Relaxed structures from a DFT study of the aqueous cleavage of the Si-N bond of Si(OSiH3)3-NHSiH3 (a cluster model of silicon oxynitride) by water (helped by H3PO4); 3 further explicit waters

They can include metastable forms and fragments. Learned potentials proposed many of the starting structures.

The reactants' complex (24 H, 1 N, 11 O, 1 P and 5 Si atoms, singlet), relaxed in B3LYP-D4 in a continuum of water:
42
pbc="F F F"
Si 0.788 1.307 2.623
O 1.119 1.305 0.991
Si 0.313 1.682 -0.386
O 1.409 1.675 -1.596
Si 2.597 2.625 -2.25
O -0.281 3.189 -0.282
Si -1.597 4.17 -0.144
N -0.896 0.526 -0.635
Si -2.092 0.406 -1.877
O 1.855 -1.209 -2.034
O 0.233 -2.824 -0.828
P 0.348 -2.945 0.734
O -0.354 -1.687 1.367
O 1.857 -2.799 1.139
O -0.205 -4.244 1.193
O -2.894 -1.804 1.664
O -2.893 -4.508 1.581
O 3.096 -0.624 0.37
H -0.666 1.13 2.836
H 1.555 0.203 3.235
H 1.222 2.604 3.191
H 3.479 3.135 -1.173
H 1.983 3.763 -2.973
H 3.369 1.781 -3.187
H -2.801 3.357 0.15
H -1.352 5.127 0.958
H -1.786 4.904 -1.417
H -3.289 -4.914 0.795
H -2.274 1.761 -2.454
H -1.7 -0.524 -2.968
H -3.374 -0.079 -1.304
H 2.49 -1.025 -1.307
H 1.479 -0.332 -2.227
H 0.824 -2.141 -1.303
H -0.776 -0.305 -0.048
H 2.342 -1.953 0.876
H -3.354 -1.415 0.904
H -1.377 -1.73 1.474
H -3.053 -2.784 1.602
H -1.919 -4.5 1.407
H 2.573 0.162 0.631
H 4.005 -0.466 0.668

The products' complex (24 H, 1 N, 11 O, 1 P and 5 Si atoms, singlet), relaxed in B3LYP-D4 in a continuum of water:
42
pbc="F F F"
Si -0.91 -2.152 -2.041
O 0.343 -1.151 -1.652
Si 0.986 0.333 -1.757
O -0.257 1.393 -1.853
Si -0.805 2.641 -2.801
O 1.897 0.476 -3.083
Si 3.373 0.605 -3.807
N -1.691 0.908 0.791
Si -2.646 2.216 1.615
O 1.914 0.64 -0.463
O 2.475 -1.304 2.748
P 0.935 -1.004 2.498
O 0.434 -0.954 4.007
O 0.782 0.373 1.859
O 0.266 -2.118 1.739
O 3.892 -1.049 0.521
O -2.36 -1.736 1.462
O -2.207 -1.082 4.132
H -0.769 -2.592 -3.449
H -0.857 -3.324 -1.141
H -2.195 -1.433 -1.872
H -1.961 3.234 -2.091
H -1.225 2.118 -4.121
H 0.266 3.648 -2.976
H 3.259 1.586 -4.91
H 4.377 1.064 -2.819
H 3.766 -0.717 -4.347
H -1.508 1.102 -0.207
H -2.769 1.792 3.022
H -3.949 2.285 0.929
H -1.859 3.454 1.461
H -2.143 -0.032 0.853
H 1.485 0.577 0.451
H 3.038 -1.243 1.916
H -0.57 -0.982 4.092
H 3.923 -1.877 0.017
H 3.279 -0.465 0.019
H -1.396 -1.994 1.488
H -2.43 -1.319 3.2
H -2.838 -2.472 1.055
H -0.739 0.764 1.238
H -2.606 -0.209 4.276

An intermediate (24 H, 1 N, 11 O, 1 P and 5 Si atoms, singlet), relaxed in B3LYP-D4 in a continuum of water:
42
pbc="F F F"
Si 0.153 -0.187 3.17
O -0.974 -0.262 1.97
Si -1.001 -0.625 0.352
O 0.747 -0.532 0.179
Si 1.797 -1.718 -0.295
O -1.052 -2.206 -0.105
Si -1.564 -3.759 -0.127
N -3.026 -0.669 0.598
Si -3.599 -1.39 2.144
O 4.35 1.916 -2.713
O 0.592 3.901 -0.397
P 1.44 2.712 -0.963
O 2.718 3.447 -1.465
O 1.878 1.807 0.25
O 0.719 1.896 -1.991
O -1.315 0.576 -0.748
O 2.309 0.414 -3.669
O -1.754 3.097 0.359
H -0.589 -0.13 4.451
H 1.02 -1.39 3.159
H 0.991 1.027 3.035
H 3.157 -1.135 -0.2
H 1.553 -2.132 -1.699
H 1.719 -2.908 0.585
H -1.078 -4.394 -1.373
H -3.049 -3.804 -0.094
H -1.029 -4.485 1.049
H -3.458 -1.115 -0.219
H -4.974 -1.892 1.923
H -3.598 -0.335 3.173
H -2.713 -2.516 2.498
H 4.92 1.419 -2.106
H 3.712 1.252 -3.087
H -3.339 0.308 0.547
H 3.41 2.848 -1.939
H 1.439 0.894 0.262
H -0.548 0.935 -1.258
H 2.259 -0.529 -3.455
H 1.661 0.856 -3.068
H -1.739 2.176 0.009
H -1.809 3.001 1.323
H -0.335 3.629 -0.066

An intermediate (24 H, 1 N, 11 O, 1 P and 5 Si atoms, singlet), relaxed in B3LYP-D4 in a continuum of water:
42
pbc="F F F"
Si -0.848 -0.791 -2.763
O -0.438 -1.026 -1.192
Si 0.572 -0.85 0.089
O 1.912 -1.787 0.248
Si 3.269 -2.216 -0.58
O 0.225 0.242 1.248
Si 0.077 0.848 2.759
N -0.471 -2.233 1.003
Si -0.839 -3.703 0.026
O -2.934 1.371 -0.157
O 1.264 3.829 0.25
P 0.023 3.472 -0.508
O -0.436 4.833 -1.245
O -1.14 3.15 0.526
O 0.107 2.367 -1.537
O -2.994 -0.854 1.492
O 1.553 0.407 -0.862
O 3.123 1.906 0.567
H -1.2 -2.107 -3.347
H 0.268 -0.191 -3.529
H -2.031 0.101 -2.82
H 4.313 -1.171 -0.444
H 3.763 -3.485 -0.001
H 2.95 -2.41 -2.015
H 0.507 -0.179 3.742
H 0.928 2.048 2.909
H -1.337 1.199 3.019
H -1.372 -1.798 1.285
H 0.272 -3.947 -0.912
H -2.109 -3.452 -0.681
H -0.98 -4.838 0.964
H -2.938 0.564 0.41
H -2.81 1.049 -1.063
H 0.003 -2.487 1.878
H -1.231 4.73 -1.796
H -1.805 2.449 0.234
H -3.125 -0.561 2.408
H -3.764 -1.412 1.298
H 2.262 0.884 -0.317
H 0.967 1.189 -1.196
H 3.943 2.182 0.129
H 2.499 2.678 0.481
